Relaxed point defects in WTe2As2 (P3m1)

Each is one defect in a periodic cell, named by the atoms that it adds and removes. Nearby atoms may have rearranged, and its site needn't be the most stable one. Unless it was free, the lattice is the bulk crystal's, which may come from another functional.

One interstitial H atom (As24HTe24W12, charge -1), loosely relaxed in r2SCAN+rVV10:
61
Lattice="0 0 11.8198 10.6796 6.1659 0 0 12.3317 0" pbc="T T T"
W 1.783 3.124 0.019
W 5.359 3.125 0.018
W 3.56 6.111 0.018
W 6.925 6.189 0.024
H 9.433 6.886 0.034
W 5.359 9.248 0.024
W 1.815 9.295 0.022
W 8.795 9.434 0.022
W 0.203 12.216 0.03
W 3.54 12.288 0.022
W 10.653 12.301 0.016
W 7.188 12.36 0.015
W 8.877 15.395 0.018
Te 8.87 5.164 1.748
Te 10.64 8.234 1.745
Te 1.761 5.144 1.821
Te 0.01 8.229 1.781
Te 3.57 8.199 1.791
Te 7.11 8.239 1.816
Te 5.37 11.32 1.789
Te 3.558 14.381 1.781
Te 7.112 14.403 1.817
Te 5.285 5.117 1.872
Te 1.863 11.26 1.915
Te 8.899 11.372 1.887
As 1.765 3.084 5.119
As 7.105 6.166 5.137
As 10.665 6.166 5.113
As 1.77 9.228 5.138
As 5.331 9.246 5.123
As 8.889 9.25 5.136
As 3.562 12.34 5.134
As 8.887 15.416 5.112
As 3.542 6.167 5.165
As 7.103 12.335 5.159
As 10.677 12.335 5.162
As 5.328 15.405 5.152
As 1.768 1.029 6.501
As 3.544 4.097 6.524
As 7.123 4.111 6.515
As 5.338 7.202 6.527
As 8.899 7.189 6.512
As 3.557 10.276 6.504
As 7.108 10.268 6.521
As 10.677 10.266 6.523
As 5.329 13.358 6.547
As 8.894 13.377 6.523
As 10.668 16.444 6.498
As 1.772 7.197 6.557
Te 1.76 5.14 10.037
Te 5.289 5.12 9.99
Te 1.854 11.264 9.957
Te 8.898 11.364 9.97
Te 7.112 14.405 10.038
Te 8.875 5.173 10.124
Te 0.011 8.231 10.08
Te 3.569 8.203 10.074
Te 7.106 8.239 10.052
Te 10.636 8.225 10.125
Te 5.362 11.315 10.073
Te 3.554 14.377 10.082

One interstitial H atom (As24HTe24W12, charge -3), loosely relaxed in r2SCAN+rVV10:
61
Lattice="0 0 11.8198 10.6796 6.1659 0 0 12.3317 0" pbc="T T T"
W 1.693 3.073 0.036
W 5.41 3.362 0.026
W 6.756 6.021 0.032
W 3.895 6.066 0.028
H 9.427 6.99 0.04
W 5.298 9.196 0.031
W 1.842 9.581 0.029
W 8.942 9.6 0.03
W 3.336 12.125 0.032
W 7.447 12.242 0.028
W 10.369 12.175 0.036
W 0.218 12.264 0.031
W 8.819 15.335 0.033
Te 8.846 5.142 1.723
Te 1.798 5.209 1.711
Te 0.05 8.226 1.714
Te 7.177 8.206 1.726
Te 5.382 11.332 1.723
Te 3.592 14.357 1.694
Te 3.49 8.189 1.77
Te 10.636 8.239 1.822
Te 7.047 14.337 1.795
Te 5.329 5.116 2.13
Te 1.767 11.335 2.088
Te 8.911 11.322 2.138
As 1.776 3.093 5.014
As 8.888 15.415 5.022
As 0.03 6.188 5.138
As 10.625 6.184 5.131
As 1.771 9.215 5.127
As 5.332 9.244 5.055
As 3.596 12.349 5.123
As 3.528 6.18 5.166
As 7.144 6.194 5.17
As 8.887 9.21 5.169
As 7.077 12.344 5.16
As 5.325 15.377 5.165
As 1.781 1.061 6.444
As 0.04 4.102 6.474
As 3.516 4.088 6.49
As 5.339 7.229 6.51
As 3.574 10.274 6.474
As 7.084 10.26 6.497
As 8.907 13.399 6.475
As 7.155 16.426 6.486
As 10.648 16.426 6.459
As 1.774 7.205 6.59
As 8.904 7.189 6.613
As 5.327 13.352 6.602
Te 5.329 5.117 9.749
Te 8.917 11.324 9.749
Te 1.763 11.338 9.794
Te 3.49 8.189 10.11
Te 10.637 8.242 10.064
Te 7.052 14.338 10.082
Te 8.842 5.14 10.162
Te 1.79 5.201 10.172
Te 0.042 8.221 10.169
Te 7.174 8.205 10.156
Te 5.376 11.327 10.155
Te 3.58 14.356 10.185

One interstitial H atom (As24HTe24W12, charge -2, atomic moments summing to 0.8 μB), loosely relaxed in r2SCAN+rVV10:
61
Lattice="0 0 11.8198 10.6796 6.1659 0 0 12.3317 0" pbc="T T T"
W 1.717 3.082 0.035
W 5.369 3.394 0.025
W 3.881 6.037 0.024
W 6.78 6.002 0.028
H 9.408 6.981 0.038
W 5.311 9.224 0.028
W 1.849 9.566 0.029
W 8.924 9.597 0.028
W 3.333 12.114 0.031
W 7.451 12.186 0.027
W 10.372 12.203 0.032
W 0.2 12.255 0.032
W 8.852 15.368 0.032
Te 8.847 5.145 1.744
Te 1.787 5.215 1.717
Te 0.054 8.232 1.724
Te 7.174 8.198 1.727
Te 5.377 11.338 1.733
Te 3.592 14.35 1.702
Te 3.511 8.184 1.76
Te 10.645 8.247 1.809
Te 7.046 14.336 1.76
Te 5.33 5.122 2.136
Te 1.764 11.326 2.083
Te 8.919 11.317 2.141
As 1.775 3.092 5.02
As 8.886 15.413 5.028
As 0.025 6.19 5.144
As 10.629 6.186 5.137
As 1.775 9.218 5.135
As 5.33 9.247 5.068
As 3.59 12.347 5.132
As 3.528 6.181 5.167
As 7.142 6.193 5.174
As 8.884 9.211 5.17
As 7.081 12.342 5.161
As 5.326 15.381 5.157
As 1.78 1.064 6.453
As 0.037 4.102 6.472
As 3.518 4.088 6.487
As 5.337 7.227 6.512
As 3.573 10.274 6.485
As 7.085 10.263 6.502
As 8.904 13.399 6.48
As 7.15 16.424 6.484
As 10.646 16.427 6.459
As 1.772 7.204 6.586
As 8.905 7.19 6.608
As 5.327 13.356 6.589
Te 5.328 5.122 9.736
Te 8.924 11.32 9.74
Te 1.759 11.33 9.798
Te 8.846 5.143 10.14
Te 3.508 8.185 10.114
Te 7.171 8.197 10.149
Te 10.645 8.247 10.076
Te 5.371 11.337 10.145
Te 7.049 14.338 10.116
Te 1.779 5.206 10.163
Te 0.047 8.231 10.157
Te 3.58 14.348 10.177

One interstitial H atom (As24HTe24W12, atomic moments summing to 1 μB), loosely relaxed in r2SCAN+rVV10:
61
Lattice="0 0 11.8198 10.6796 6.1659 0 0 12.3317 0" pbc="T T T"
W 1.796 3.108 0.017
W 5.357 3.105 0.014
W 3.574 6.157 0.015
W 7.057 6.174 0.021
H 9.197 6.996 0.002
W 1.797 9.271 0.017
W 5.352 9.251 0.016
W 8.861 9.33 0.018
W 0.056 12.295 0.03
W 3.554 12.318 0.017
W 7.147 12.336 0.013
W 10.678 12.321 0.013
W 8.897 15.4 0.018
Te 0.011 2.085 1.805
Te 1.786 5.149 1.809
Te 5.329 5.134 1.834
Te 0.012 8.222 1.796
Te 3.569 8.221 1.801
Te 7.12 8.231 1.823
Te 1.806 11.294 1.845
Te 5.35 11.309 1.798
Te 8.905 11.333 1.838
Te 3.569 14.388 1.796
Te 7.119 14.386 1.809
Te 8.884 17.445 1.815
As 1.767 3.084 5.138
As 7.104 6.166 5.147
As 10.664 6.165 5.124
As 1.77 9.235 5.143
As 3.554 12.331 5.14
As 8.885 15.409 5.132
As 5.326 3.077 5.151
As 3.545 6.163 5.165
As 5.329 9.244 5.151
As 8.885 9.248 5.15
As 7.106 12.328 5.16
As 10.671 12.33 5.16
As 1.767 1.024 6.507
As 3.548 4.101 6.53
As 7.117 4.109 6.518
As 1.77 7.195 6.542
As 5.335 7.193 6.535
As 8.898 7.187 6.518
As 3.549 10.277 6.519
As 7.11 10.271 6.533
As 10.674 10.269 6.527
As 5.328 13.357 6.534
As 8.892 13.366 6.528
As 10.669 16.444 6.504
Te 1.787 5.146 10.042
Te 5.333 5.138 10.021
Te 7.122 8.229 10.037
Te 1.798 11.299 10.016
Te 8.906 11.329 10.012
Te 7.122 14.389 10.043
Te 0.005 2.075 10.062
Te 0.012 8.225 10.057
Te 3.569 8.224 10.053
Te 5.346 11.308 10.053
Te 3.568 14.387 10.059
Te 8.889 17.456 10.054
